Relaxed surfaces of SrIrO3 (Pnma)

Miller indices refer to the conventional cell with roughly a = 5.7 Å, b = 7.9 Å, c = 5.6 Å. A slab's termination, or an adsorbate's site, needn't be the most stable one. Unless it was free, the lattice is the bulk crystal's, which may come from another functional.

A (100) slab with O2H added as an adsorbate (HIr8O26Sr8, net moment 4.9 μB), relaxed in RPBE with the first 28 atoms held:
43
Lattice="5.6473 0 0 0 8.0013 0 0 0 26.3659" pbc="T T F"
O 1.219 4.147 6.366
O 1.219 7.855 6.366
Sr 2.483 2 7.143
Ir 5.312 4.024 7.342
O 4.947 6.001 7.312
Ir 5.312 7.978 7.342
O 0.021 2 7.466
Sr 2.435 6.001 7.766
O 4.008 0.279 8.752
O 4.008 3.722 8.752
O 1.469 4.227 9.447
O 1.469 7.775 9.447
Sr 0.178 2 10.095
O 3.495 6.001 10.236
Ir 3.062 4.011 10.523
Ir 3.062 7.991 10.523
O 2.605 2 10.703
Sr 0.258 6.001 10.715
O 4.836 0.305 11.653
O 4.836 3.695 11.653
O 2.012 4.306 12.213
O 2.012 7.696 12.213
Sr 3.082 2 13.151
O 5.429 6.001 13.162
Ir 0.238 0.011 13.343
Ir 0.238 3.99 13.343
O 0.671 2 13.63
Sr 3.001 6.001 13.771
O 4.333 3.73 14.372
O 4.143 0.283 14.533
O 1.289 4.354 15.122
O 1.27 7.704 15.078
Sr 5.615 2.034 16.141
O 2.517 2.067 16.163
Ir 2.913 0.039 16.257
O 3.22 5.997 16.287
Ir 2.786 4.012 16.414
Sr 0.02 6.056 16.81
O 4.423 0.213 17.343
O 4.307 3.853 17.444
O 1.756 7.725 17.858
O 1.345 0.933 18.598
H 2.211 1.223 18.953
